Relaxed crystal structures

AuGaSe2 (Cc), relaxed in r2SCAN+rVV10:
{"group": "Cc", "cell": {"a": 9.032, "b": 8.822, "c": 6.414, "beta": 131.86}, "sites": [["Au", "4a", 0, 0.0165, 0], ["Ga", "4a", 0.0898, 0.3811, 0.4611], ["Se", "4a", 0.1683, 0.3662, 0.1689], ["Se", "4a", 0.2618, 0.1696, 0.7945]]}

AuCrSe2 (R3m), relaxed in r2SCAN+rVV10:
{"group": "R3m", "cell": {"a": 3.709, "c": 20.751}, "sites": [["Cr", "3a", 0, 0, 0], ["Au", "3a", 0, 0, 0.1536], ["Se", "3a", 0, 0, 0.2704], ["Se", "3a", 0, 0, 0.7348]]}

MnCrSe2 (Pmc21), relaxed in r2SCAN+rVV10:
{"group": "Pmc2_1", "cell": {"a": 4, "b": 6.885, "c": 6.927}, "sites": [["Mn", "2a", 0, 0.1807, 0], ["Cr", "2b", 0.5, 0.6914, 0.0157], ["Se", "2a", 0, 0.1603, 0.365], ["Se", "2b", 0.5, 0.6402, 0.3714]]}

CoMnSe2 (Pmc21), relaxed in r2SCAN+rVV10:
{"group": "Pmc2_1", "cell": {"a": 4.01, "b": 6.875, "c": 6.601}, "sites": [["Mn", "2a", 0, 0.17, 0], ["Co", "2b", 0.5, 0.6627, -0.0062], ["Se", "2a", 0, 0.1749, 0.3793], ["Se", "2b", 0.5, 0.66, 0.3593]]}

NiMnSe2 (Pmc21), relaxed in r2SCAN+rVV10:
{"group": "Pmc2_1", "cell": {"a": 4.2, "b": 6.583, "c": 6.336}, "sites": [["Mn", "2a", 0, 0.175, 0], ["Ni", "2b", 0.5, 0.6779, -0.01], ["Se", "2a", 0, 0.1903, 0.3938], ["Se", "2b", 0.5, 0.6626, 0.3665]]}

CoMnSe2 (Cm), relaxed in r2SCAN+rVV10:
{"group": "Cm", "cell": {"a": 6.959, "b": 3.751, "c": 6.927, "beta": 114.45}, "sites": [["Co", "2a", 0, 0, 0], ["Mn", "2a", 0.0718, 0, 0.4419], ["Se", "2a", 0.3782, 0, 0.137], ["Se", "2a", 0.8289, 0, 0.6278]]}

GaCrSe2 (R-3m), relaxed in r2SCAN+rVV10:
{"group": "R-3m", "cell": {"a": 3.807, "c": 19.248}, "sites": [["Ga", "3a", 0, 0, 0], ["Cr", "3b", 0, 0, 0.5], ["Se", "6c", 0, 0, 0.2387]]}
